Relaxed point defects in NiV3O6 (R-3)

Each is one defect in a periodic cell, named by the atoms that it adds and removes. Nearby atoms may have rearranged, and its site needn't be the most stable one. Unless it was free, the lattice is the bulk crystal's, which may come from another functional.

One O vacancy (Ni8O47V24, net moment 26 μB), relaxed in r2SCAN:
79
Lattice="9.8553 0 0 -14.7829 8.5349 0 -24.6382 14.2249 9.2843" pbc="T T T"
Ni -2.518 1.464 0.21
Ni -9.84 5.685 0.199
Ni -4.917 5.673 0.231
Ni 2.47 1.421 0.252
O 1.558 2.873 1.216
O -5.683 4.125 1.214
O -0.787 4.173 1.177
O -8.123 5.742 1.19
O -3.204 5.765 1.202
O -5.838 7.146 1.19
O -10.755 7.151 1.177
O -13.137 8.448 1.234
O -8.202 8.472 1.204
O -15.589 10.039 1.214
O -10.579 10.03 1.215
V -7.384 4.281 2.029
V -9.843 8.504 2.039
V -4.972 8.541 2.029
V -2.39 4.358 2.109
V -12.311 7.124 2.436
V -7.388 7.115 2.438
V -14.784 11.382 2.435
V -9.93 11.359 2.529
O -16.516 11.475 3.441
O -18.782 12.781 3.447
O -6.619 5.593 3.468
O -1.695 5.62 3.49
O -9.079 7.189 3.471
O -4.165 7.205 3.477
O -11.384 8.532 3.467
O -6.473 8.535 3.475
O -14.033 9.863 3.482
O -9.097 9.87 3.475
O -11.588 11.473 3.503
O -13.862 12.794 3.475
V -12.352 9.932 4.448
V -17.241 9.956 4.44
V -24.617 14.23 4.446
V -19.712 14.23 4.42
V -9.862 8.514 4.838
V -4.929 8.524 4.822
V -22.188 12.816 4.837
V -17.255 12.79 4.847
O -15.707 9.95 5.782
O -10.802 9.943 5.785
O -18.009 11.265 5.787
O -13.097 11.286 5.799
O -20.474 12.891 5.767
O -15.55 12.889 5.779
O -23.097 14.225 5.796
O -18.189 14.212 5.78
O -25.413 15.546 5.793
O -20.478 15.562 5.789
O -27.879 17.151 5.798
O -22.945 17.154 5.784
V -14.78 11.359 6.819
V -9.863 11.369 6.805
V -17.255 15.638 6.823
V -22.165 15.656 6.822
V -19.716 14.234 7.224
V -14.774 14.21 7.241
V -27.128 18.5 7.24
V -22.166 18.458 7.237
O -18.962 12.736 8.034
O -16.439 14.305 8.029
O -23.827 18.574 8.043
O -14.039 12.74 8.063
O -21.362 14.32 8.057
O -23.736 15.602 8.052
O -18.802 15.607 8.09
O -26.39 17.008 8.09
O -21.423 17.018 8.08
O -28.753 18.555 8.106
O -31.115 19.865 8.054
O -26.197 19.879 8.05
Ni -24.651 17.066 9.045
Ni -36.946 21.343 9.035
Ni -32.027 21.338 9.011
Ni -19.681 17.024 9.104
